Relaxed structures: amorphous Si59Ca41 oxynitride with 17% N

A learned potential made each cell by melting and quenching, and DFT then relaxed it at 0 K.

A cell of the glass, with its volume free (Ca17N10O50Si24), relaxed in r2SCAN+rVV10:
101
Lattice="11.0805 0 0 0 11.0805 0 0 0 11.0805" pbc="T T T"
O 5.514 1.801 0.219
O 8.912 5.387 0.228
N 4.138 8.754 0.448
Si 4.71 0.336 0.478
O 0.012 0.843 0.692
O 9.422 2.826 0.747
O 6.866 3.861 0.681
O 4.828 6.242 0.714
O 1.388 6.84 0.856
Si 2.849 9.72 0.917
Si 7.023 9.802 1.043
Si 11.038 2.409 1.108
Si 8.435 4.092 1.091
N 3.145 0.309 1.177
Si 5.732 2.889 1.424
Si 5.031 7.711 1.439
O 6.656 8.193 1.353
O 8.563 9.909 1.554
O 4.301 3.435 1.81
N 5.792 10.769 1.753
O 10.665 8.136 2.174
O 1.95 9.12 2.193
Si 1.127 7.578 2.257
O 6.521 2.124 2.645
O 0.512 2.744 2.551
O 8.536 4.432 2.636
Ca 10.96 10.425 2.564
Ca 8.552 7.973 2.85
Ca 3.893 5.387 2.853
Ca 2.816 2.061 2.964
O 4.632 7.606 3.019
Si 5.956 0.619 3.174
O 9.524 0.834 3.258
N 1.693 6.863 3.645
O 5.979 4.82 3.873
O 4.646 1.014 4.021
Si 7.604 4.76 3.98
O 7.112 11.041 4.12
Si 8.71 0.11 4.444
Ca 10.109 2.759 4.354
O 3.119 3.875 4.363
N 8.11 6.309 4.42
Ca 3.134 8.708 4.474
O 9.233 9.554 4.558
O 0.723 9.889 4.931
O 8.005 3.532 4.95
Si 1.108 6.646 5.183
Ca 5.682 2.892 5.267
O 1.14 2.397 5.387
Si 2.02 3.742 5.529
O 0.925 5.014 5.593
N 10.544 7.371 5.587
Si 10.532 9.13 5.556
Ca 5.969 6.511 5.694
N 9.176 0.9 5.826
Si 9.018 6.569 5.776
O 4.564 8.096 6.278
N 2.033 7.334 6.39
O 9.284 5.232 6.723
Ca 0.476 0.803 6.833
O 6.502 4.572 6.845
O 7.944 7.357 6.762
O 2.94 3.712 6.899
O 6.602 1.44 7.04
Si 8.221 1.402 7.082
O 10.236 9.677 7.096
Si 8.015 4.297 7.291
Si 3.448 7.444 7.276
O 8.724 2.882 7.534
Ca 0.28 6.3 7.825
N 3.926 6.082 8.179
Si 3.337 4.526 8.254
O 7.917 9.28 8.297
O 1.592 10.608 8.296
O 8.81 0.574 8.429
Si 7.934 7.646 8.401
Si 9.315 10.088 8.396
O 3.338 8.617 8.546
O 0.739 2.273 8.652
Ca 5.504 1.786 8.966
O 7.884 4.701 8.967
Si 1.867 9.229 9.026
O 4.332 3.621 9.148
O 1.865 4.702 9.085
N 9.315 7.015 9.149
O 6.524 7.28 9.05
O 1.022 7.859 9.133
O 10.483 4.597 9.339
Ca 5.474 9.276 9.267
Si 0.695 3.612 9.495
Si 9.138 5.457 9.687
Ca 5.778 5.357 9.817
O 10.072 9.946 9.786
O 4.417 0.096 9.934
Ca 1.826 0.86 10.189
Ca 2.941 6.837 10.416
O 7 10.306 10.596
O 1.815 9.639 10.669
Ca 10.652 8.089 10.845
Ca 8.976 0.463 10.946
O 0.884 3.209 11.07

A cell of the glass, with its volume free (Ca16N10O49Si24), relaxed in r2SCAN+rVV10:
99
Lattice="10.8605 0 0 0 10.8605 0 0 0 10.8605" pbc="T T T"
Ca 4.952 6.442 0.037
Ca 4.168 0.412 0.559
O 1.602 1.075 0.635
Ca 10.389 8.539 0.685
Si 6.601 9.826 0.677
O 4.223 3.752 0.992
N 3.317 8.474 1.02
O 8.106 9.409 1.194
Si 9.521 3.191 1.544
O 7.945 2.935 1.749
Ca 7.665 5.234 1.92
O 5.714 9.944 2.013
Si 1.153 1.681 2.109
O 10.401 1.934 2.15
O 9.918 4.592 2.2
O 5.581 6.107 2.238
O 1.947 3.114 2.3
Si 3.625 3.071 2.342
O 4.117 1.528 2.442
N 0.986 7.634 2.389
Si 2.619 7.802 2.393
O 3.1 6.195 2.631
N 10.075 9.547 2.836
Si 8.452 9.606 2.835
Ca 6.494 1.561 2.923
Ca 0.831 5.358 3.23
Si 4.462 5.454 3.235
O 1.47 0.769 3.368
Ca 5.447 8.182 3.46
O 7.749 8.245 3.547
Si 0.128 8.394 3.634
N 4.173 3.876 3.682
O 7.928 10.849 3.71
O 3.193 8.495 3.899
O 10.061 7.041 4.05
N 7.761 5.648 4.215
Ca 10.39 0.394 4.473
Si 8.512 7.079 4.493
Ca 3.293 0.953 4.615
O 4.758 6.151 4.669
O 5.545 0.862 5.038
O 7.002 3.06 4.973
N 0.778 9.074 5.029
Si 7.605 4.53 5.405
O 1.42 5.318 5.403
Si 2.401 8.822 5.396
O 5.851 7.978 5.861
Ca 6.94 9.882 5.863
Si 6.391 1.878 6.006
Ca 3.444 4.167 6.042
O 8.518 7.799 5.973
Si 5.5 6.451 6.095
O 3.058 10.142 6.103
O 8.982 4.138 6.208
O 6.595 5.257 6.522
O 0.082 0.954 6.607
O 2.331 2.356 6.633
O 7.568 1.008 6.676
Si 1.226 6.263 6.68
N 2.267 7.687 6.759
O 5.371 2.597 7.047
O 4.305 5.969 7.078
N 10.439 6.266 7.321
Si 0.959 2.015 7.431
Si 9.246 7.632 7.437
Si 9.796 4.604 7.512
Ca 0.837 9.807 7.46
Ca 3.979 0.91 7.909
O 2.093 5.545 7.932
O 9.674 9.106 7.882
Si 3.246 6.865 8.045
O 5.924 10.034 8.066
N 10.745 3.26 8.162
O 8.066 7.21 8.498
O 4.689 7.604 8.643
O 1.633 1.064 8.709
Ca 7.941 0.18 8.779
Ca 6.427 3.787 8.79
O 8.769 4.824 8.773
O 8.187 2.324 9.132
Si 5.218 9.051 9.094
Si 9.72 2.537 9.467
O 4.508 4.725 9.518
O 2.462 7.34 9.545
O 3.777 9.776 9.577
Si 8.41 6.163 9.712
O 10.264 0.975 9.846
O 4.224 2.076 9.814
Ca 0.776 5.29 9.887
Si 0.956 0.456 10.111
N 1.148 9.653 10.133
Si 3.678 3.546 10.265
O 2.109 3.736 10.302
Si 2.591 8.784 10.391
O 6.093 8.653 10.459
O 7.125 5.708 10.55
O 9.703 6.617 10.552
O 6.523 0.319 10.711
O 10.013 3.385 10.823

A cell of the glass, with its volume free (Ca17N10O50Si24), relaxed in r2SCAN+rVV10:
101
Lattice="11.0136 0 0 0 11.0136 0 0 0 11.0136" pbc="T T T"
O 9.979 9.059 0.045
O 5.441 6.207 0.158
O 9.811 3.355 0.292
O 8.044 6.174 0.301
O 2.77 6.321 0.281
N 6.836 8.686 0.287
Ca 4.36 9.579 0.344
O 2.697 2.949 0.494
Si 1.757 7.519 0.826
O 6.382 0.208 0.971
O 3.265 0.461 0.961
Si 6.532 1.869 1.01
Ca 9.913 11.006 1.169
O 0.475 6.779 1.367
Si 3.43 1.945 1.525
O 5.027 2.464 1.49
Ca 9.315 7.561 1.622
Si 7.016 9.75 1.589
Si 9.185 3.072 1.782
O 2.567 8.534 1.883
N 7.657 2.449 2.097
O 10.25 1.892 2.487
O 5.614 9.301 2.511
N 8.412 9.885 2.474
N 9.68 4.224 2.986
O 3.1 2.198 3.107
Si 2.813 8.463 3.501
O 8.327 6.735 3.587
O 3.643 7.08 3.685
O 5.649 0.718 3.753
Ca 7.973 0.781 3.782
Si 10.43 2.896 3.877
Ca 5.444 3.031 3.872
Si 5.317 10.185 3.861
Si 8.787 5.228 4.05
Ca 6.075 6.569 4.217
N 3.689 9.747 4.249
O 1.463 0.277 4.284
O 1.399 8.334 4.301
Si 2.095 1.871 4.359
N 0.879 2.902 4.601
O 7.399 4.558 4.599
O 4.404 4.939 4.651
O 1.684 5.592 4.819
O 9.342 2.275 4.934
Si 3.244 6.026 4.92
O 6.388 9.529 4.976
O 9.951 5.535 5.207
Si 2.693 10.711 5.255
Ca 8.606 8.244 5.426
N 3.181 1.278 5.655
O 10.458 9.507 5.652
Si 0.781 8.645 5.803
Si 0.435 5.63 5.861
O 7.464 0.748 6.021
Ca 10.644 0.744 5.953
O 5.338 2.948 6.197
O 3.581 6.788 6.304
O 6.608 6.92 6.408
O 2.008 9.692 6.406
Si 6.759 10.382 6.393
Ca 7.697 3.031 6.453
N 0.504 7.177 6.679
Si 3.975 2.308 6.802
O 2.86 3.539 6.995
O 0.45 4.5 7.013
O 5.209 10.498 7.034
Ca 4.929 5.088 7.069
O 7.735 9.417 7.197
O 0.729 1.811 7.481
O 9.008 7.018 7.548
Si 1.354 3.311 7.66
Si 7.443 6.521 7.728
Ca 3.834 8.573 7.672
O 7.255 4.926 7.939
Si 10.557 7.145 8.161
N 4.265 1.814 8.387
Si 5.023 0.331 8.476
O 8.512 2.368 8.476
O 10.721 8.745 8.63
O 6.607 0.331 8.929
O 6.954 7.239 9.134
O 4.051 5.272 9.165
O 1.311 3.373 9.28
O 10.756 6.09 9.33
O 4.018 10.423 9.313
Ca 10.492 1.869 9.441
Ca 8.154 9.44 9.41
Si 7.631 1.493 9.544
O 4.119 7.914 9.709
Ca 2.44 1.06 9.863
Ca 8.349 4.447 9.906
Si 0.21 9.331 10.086
O 0.517 10.922 10.065
Ca 4.603 3.433 10.212
O 8.756 0.551 10.271
Si 4.075 6.438 10.257
N 6.745 2.553 10.485
O 1.551 8.548 10.583
Si 6.814 7.09 10.82
Ca 0.868 4.755 10.985

A cell of the glass, with its volume free (Ca16N10O47Si23), relaxed in r2SCAN+rVV10:
96
Lattice="10.9677 0 0 0 10.9677 0 0 0 10.9677" pbc="T T T"
Si 4.791 0.663 0.108
Si 5.167 3.614 0.084
Ca 1.91 2.66 0.301
Ca 8.197 4.77 0.302
O 3.317 8.23 0.717
O 5.225 2.152 0.825
O 8.127 8.861 0.808
O 8.66 2.599 0.993
Si 7.019 7.646 0.954
Si 9.736 8.658 0.971
O 10.564 10.027 1.099
O 5.223 4.656 1.4
N 4.44 10.637 1.414
O 1.438 0.748 1.517
O 5.786 8.212 1.828
Si 4.286 9.012 1.758
O 7.808 6.476 1.904
N 0.174 3.467 2.037
O 2.79 3.928 2.226
Si 0.204 0.079 2.306
Si 9.705 2.669 2.266
O 9.944 7.884 2.396
Ca 6.651 2.109 2.562
Si 4.299 4.335 2.772
N 9.932 1.1 3.043
Si 1.43 3.542 3.148
Si 8.746 6.982 3.154
O 7.361 0.213 3.304
O 8.616 3.437 3.348
O 3.86 8.909 3.322
Ca 3.148 0.4 3.355
O 0.835 10.193 3.531
O 4.958 3.095 3.563
O 4.271 5.613 3.711
O 9.699 5.846 3.776
Ca 6.267 9.386 4.04
O 1.794 2.266 4.065
O 1.249 4.911 4.133
Si 8.634 0.597 4.203
O 8.037 7.896 4.213
Ca 3.196 7.279 4.616
Ca 10.46 8.731 4.568
Si 10.82 5.334 4.812
O 4.88 0.068 4.889
Si 8.559 3.527 5.01
O 9.148 10.357 5.096
Ca 0.421 0.871 5.246
N 8.318 1.873 5.388
Ca 5.235 4.197 5.515
O 10.094 4.073 5.572
O 7.475 4.525 5.602
O 0.213 6.668 5.725
O 2.621 10.407 6.052
O 4.722 8.722 6.179
Si 4.259 10.341 6.16
O 4.222 6.371 6.39
O 0.198 9.713 6.394
Si 7.504 1.693 6.98
O 6.082 2.512 6.99
O 2.035 8.095 7.034
O 0.264 1.556 7.248
Si 1.001 6.831 7.224
Si 1.584 9.717 7.197
Ca 9.178 9.815 7.444
N 7.315 0.115 7.547
Si 4.976 7.588 7.454
O 4.222 4.184 7.614
N 1.72 5.394 7.604
Si 3.391 5.543 7.633
O 4.594 10.954 7.624
O 6.399 6.639 7.743
O 8.459 2.646 8.001
Ca 10.692 3.563 8.026
Ca 6.987 4.393 8.011
O 10.806 7.373 8.211
Ca 4.161 2.117 8.407
Si 6.005 10.543 8.479
O 3.94 6.806 8.644
N 5.785 8.819 8.551
Si 0.353 0.785 8.702
N 1.537 10.488 8.658
O 8.454 7.968 8.826
Si 6.855 7.609 9.045
O 9.901 0.096 9.133
Si 9.71 7.015 9.334
O 9.33 5.455 9.392
O 0.567 2.119 9.654
N 6.002 0.394 9.947
Ca 8.229 1.316 9.942
O 6.5 3.791 10.171
O 3.396 1.088 10.333
O 3.781 3.963 10.337
N 6.627 6.845 10.524
Ca 4.182 6.389 10.838
O 10.235 7.658 10.752
Ca 2.175 10.176 10.844

A cell of the glass, with its volume free (Ca17N10O50Si24), relaxed in r2SCAN+rVV10:
101
Lattice="11.1016 0 0 0 11.1016 0 0 0 11.1016" pbc="T T T"
Si 5.083 0.432 0.221
O 1.581 2.894 0.217
O 2.614 6.772 0.205
O 0.085 7.758 0.544
O 8.99 5.445 0.552
Ca 0.308 5.227 0.797
Si 2.296 1.601 0.937
N 5.307 6.976 0.918
Si 8.272 9.222 0.903
Si 5.372 8.644 1.136
N 1.233 0.311 1.235
O 3.621 4.664 1.208
Si 3.823 6.287 1.247
Ca 7.292 2.1 1.42
O 9.74 2.442 1.473
O 8.81 10.673 1.506
O 6.825 9.158 1.598
O 5.421 0.594 1.767
O 8.952 8.009 1.79
Ca 7.343 5.918 1.958
O 5.772 3.66 2.054
Si 10.599 7.893 2.054
O 2.177 9.119 2.337
N 3.103 2.251 2.356
Si 4.209 3.612 2.419
O 4.687 9.025 2.614
O 3.22 6.775 2.683
Si 1.226 10.468 2.655
O 10.916 6.525 2.841
N 10.873 9.473 2.81
Si 10.18 2.322 2.983
Si 9.49 10.453 2.994
Si 3.318 8.319 3.123
O 0.606 2.764 3.396
O 10.017 0.794 3.565
Ca 6.121 10.823 3.612
O 7.279 1.597 3.724
Si 2.023 1.85 3.658
O 9.192 3.4 3.775
O 3.872 4.295 3.855
N 1.785 0.224 3.98
O 8.458 9.918 4.114
O 7.968 6.164 4.237
Ca 10.546 5.109 4.559
Si 7.917 2.702 4.712
O 3.436 8.336 4.734
O 5.462 6.317 4.953
O 2.637 2.422 5.096
Si 2.997 4.061 5.208
Si 6.879 5.446 5.221
N 6.816 3.807 5.346
O 1.625 4.918 5.262
Ca 8.092 8.178 5.476
Si 4.581 7.525 5.614
Ca 9.559 0.047 5.909
O 8.848 2.025 5.853
O 5.78 8.654 5.863
O 5.136 0.069 5.958
Ca 2.613 0.163 6.133
O 3.841 4.239 6.562
O 9.755 4.944 6.743
Si 5.996 10.056 6.735
Ca 5.276 2.367 6.783
O 7.272 6.089 6.78
O 7.602 10.171 6.817
O 3.819 7.053 6.906
O 0.521 10.851 6.946
Ca 1.856 5.925 7.203
O 9.416 7.552 7.238
Si 8.834 6.064 7.436
Ca 9.091 2.931 7.792
O 3.491 1.455 8.007
O 7.084 1.825 8.037
Ca 5.15 5.517 7.981
O 5.545 9.755 8.302
Si 0.104 11.067 8.482
O 9.857 0.889 8.573
O 8.609 5.791 9.044
O 1.385 7.348 9.048
O 5.473 3.565 9.087
O 3.116 5.383 9.092
O 3.058 10.154 9.074
Ca 7.792 10.903 9.063
Si 2.891 0.707 9.265
O 1.26 0.896 9.275
O 4.086 7.76 9.39
Si 4.445 9.327 9.425
O 11.024 9.795 9.422
Si 6.676 2.505 9.483
Ca 10.105 7.809 9.544
Si 2.75 6.832 9.68
O 10.543 4.242 9.955
N 8.054 3.252 10.12
Ca 3.522 3.525 10.175
Si 8.976 4.633 10.257
N 6.312 1.146 10.446
O 8.342 9.107 10.432
Ca 10.692 2.013 10.662
N 3.512 1.124 10.825
Ca 1.486 9.386 10.965
N 4.872 9.759 11.003

A cell of the glass, with its volume free (Ca16N10O49Si24), relaxed in r2SCAN+rVV10:
99
Lattice="10.9251 0 0 0 10.9251 0 0 0 10.9251" pbc="T T T"
O 10.129 0.263 0.105
O 10.916 2.683 0.118
Ca 5.091 2.788 0.164
Ca 9.895 8.931 0.229
Si 0.513 1.168 0.349
O 1.384 5.407 0.26
Ca 6.03 7.352 0.476
Si 6.046 10.435 0.849
Ca 8.622 1.914 0.947
O 3.667 6.677 1.118
O 8.475 4.17 1.319
O 5.85 4.765 1.253
Ca 2.805 8.828 1.437
Ca 10.559 4.899 1.506
O 5.074 9.311 1.511
O 3.831 1.681 1.659
O 1.11 0.942 1.839
N 6.801 0.567 1.909
Si 7.271 4.933 2.03
N 10 7.192 1.994
Si 2.562 1.261 2.472
N 7.264 6.603 2.511
O 8.113 9.231 2.496
Si 8.544 7.659 2.758
O 9.298 0.723 2.898
Si 7.943 10.813 2.983
Ca 4.85 5.931 3.141
N 1.074 8.742 3.187
O 2.908 10.711 3.216
Si 10.837 7.604 3.433
O 10.645 3.87 3.525
O 6.992 4.155 3.496
Ca 5.131 0.504 3.558
O 2.137 2.391 3.555
Ca 10.833 1.564 4.197
Si 1.954 9.692 4.211
O 3.272 4.779 4.255
O 9.354 7.932 4.282
O 4.656 2.467 4.442
O 0.453 6.313 4.404
O 7.272 0.023 4.504
Si 3.21 3.18 4.549
Si 10.58 4.9 4.728
Si 7.791 4.073 4.87
O 3.043 8.646 4.895
O 8.959 5.215 5.04
O 8.547 2.657 5.085
O 5.282 7.41 5.068
O 1.23 10.661 5.252
Ca 7.636 7.193 5.747
Si 4.494 8.682 5.729
Ca 2.845 6.269 5.844
N 5.048 10.262 5.783
O 6.674 4.331 6.017
N 2.64 2.743 6.086
O 0.304 4.279 6.082
Si 6.7 10.524 6.058
O 9.832 0.721 6.269
Si 8.607 1.71 6.401
O 7.614 9.272 6.455
Ca 4.918 2.398 6.663
Ca 9.936 9.353 6.79
N 7.067 1.139 6.937
Si 1.445 3.462 6.95
Ca 2.284 0.553 7.083
O 3.871 8.044 7.153
O 9.406 7.24 7.309
N 4.558 5.091 7.417
Si 6.187 4.833 7.526
O 8.803 2.618 7.811
O 1.996 4.753 7.873
O 7.275 5.943 7.904
O 0.784 2.455 7.999
O 4.232 1.112 8.333
O 0.843 10.087 8.267
Si 7.333 2.123 8.445
O 6.311 3.419 8.4
Si 3.429 5.213 8.611
Si 8.67 6.608 8.586
O 6.095 10.062 8.589
Ca 10.224 0.896 8.762
Si 3.951 8.016 8.813
O 8.815 10.093 8.779
Si 4.716 10.77 9.179
N 2.926 6.727 9.297
Si 7.457 9.393 9.265
N 3.411 9.619 9.289
O 5.383 7.709 9.405
Ca 0.245 4.302 9.465
O 9.463 5.617 9.529
O 8.008 7.817 9.52
Si 1.736 9.977 9.625
O 7.429 1.706 9.953
O 3.628 4.518 10.127
O 1.667 0.636 10.214
O 5.141 0.361 10.673
O 1.201 8.992 10.77
Si 2.85 5.92 10.863
O 7.175 9.596 10.888
